Relaxed surfaces of Gd2FeOsB4 (P21/m)

Miller indices refer to the conventional cell with roughly a = 5.9 Å, b = 5.3 Å, c = 6.3 Å, beta = 90.2°. A slab's termination, or an adsorbate's site, needn't be the most stable one. Unless it was free, the lattice is the bulk crystal's, which may come from another functional.

A (101) slab (24 B, 6 Fe, 12 Gd and 6 Os atoms, net moment 69.9 μB), relaxed in r2SCAN:
48
Lattice="5.2847 0 0 0 8.6778 0 0 0 27.1792" pbc="T T F"
Gd 1.321 1.603 7.751
Gd 3.964 5.817 7.753
Fe 3.964 0.131 7.852
B 0.477 3.969 8.675
B 2.166 3.969 8.675
B 0.451 7.989 8.83
B 2.192 7.989 8.83
Os 3.964 2.796 9.134
Os 1.321 5.947 9.27
B 3.058 0.731 9.628
B 4.869 0.731 9.628
B 3.106 4.683 10.027
B 4.821 4.683 10.027
Gd 3.964 7.105 10.667
Gd 1.321 2.74 10.824
Fe 1.321 8.533 10.842
Fe 3.964 4.22 12.014
Gd 3.964 1.287 12.081
Gd 1.321 5.667 12.142
B 0.452 8.057 12.854
B 2.19 8.057 12.854
B 0.443 3.371 13.246
B 2.199 3.371 13.246
Os 1.321 1.313 13.619
Os 3.964 6.794 13.561
B 3.085 4.736 13.933
B 4.842 4.736 13.933
B 3.095 0.05 14.325
B 4.832 0.05 14.325
Gd 3.964 2.44 15.037
Gd 1.321 6.82 15.098
Fe 1.321 3.887 15.165
Fe 3.964 8.252 16.337
Gd 3.964 5.367 16.356
Gd 1.321 1.002 16.513
B 0.464 3.424 17.153
B 2.179 3.424 17.153
B 0.416 7.376 17.551
B 2.227 7.376 17.551
Os 3.964 2.16 17.909
Os 1.321 5.311 18.045
B 3.093 0.118 18.35
B 4.834 0.118 18.35
B 3.119 4.138 18.504
B 4.808 4.138 18.504
Fe 1.321 7.976 19.328
Gd 1.321 2.29 19.426
Gd 3.964 6.504 19.428

A (10-1) slab (24 B, 6 Fe, 12 Gd and 6 Os atoms, net moment 76.6 μB), relaxed in r2SCAN:
48
Lattice="5.2847 0 0 0 8.6635 0 0 0 27.2407" pbc="T T F"
Gd 1.321 2.799 7.745
Gd 3.964 7.221 7.702
Os 3.964 4.381 7.958
B 0.491 0.34 8.685
B 2.152 0.34 8.685
B 0.43 5.149 8.854
B 2.212 5.149 8.854
Fe 3.964 1.51 9.205
Fe 1.321 7.12 9.241
B 3.062 3.604 9.696
B 4.865 3.604 9.696
B 3.103 8.339 9.979
B 4.824 8.339 9.979
Gd 1.321 1.558 10.83
Os 1.321 4.432 10.837
Gd 3.964 5.97 10.77
Os 3.964 0.196 12.023
Gd 3.964 3.077 12.115
Gd 1.321 7.331 12.176
B 0.447 4.932 12.909
B 2.195 4.932 12.909
B 0.456 0.991 13.237
B 2.186 0.991 13.237
Fe 1.321 3.048 13.563
Fe 3.964 6.188 13.678
B 3.098 8.244 14.004
B 4.829 8.244 14.004
B 3.089 4.303 14.332
B 4.838 4.303 14.332
Gd 3.964 1.904 15.064
Gd 1.321 6.159 15.126
Os 1.321 0.376 15.217
Os 3.964 4.803 16.404
Gd 3.964 7.677 16.411
Gd 1.321 3.265 16.471
B 0.46 0.896 17.262
B 2.182 0.896 17.262
B 0.42 5.631 17.544
B 2.223 5.631 17.544
Fe 3.964 2.116 18
Fe 1.321 7.725 18.036
B 3.073 4.086 18.387
B 4.854 4.086 18.387
B 3.133 0.232 18.555
B 4.794 0.232 18.555
Os 1.321 4.854 19.283
Gd 1.321 2.014 19.538
Gd 3.964 6.436 19.495
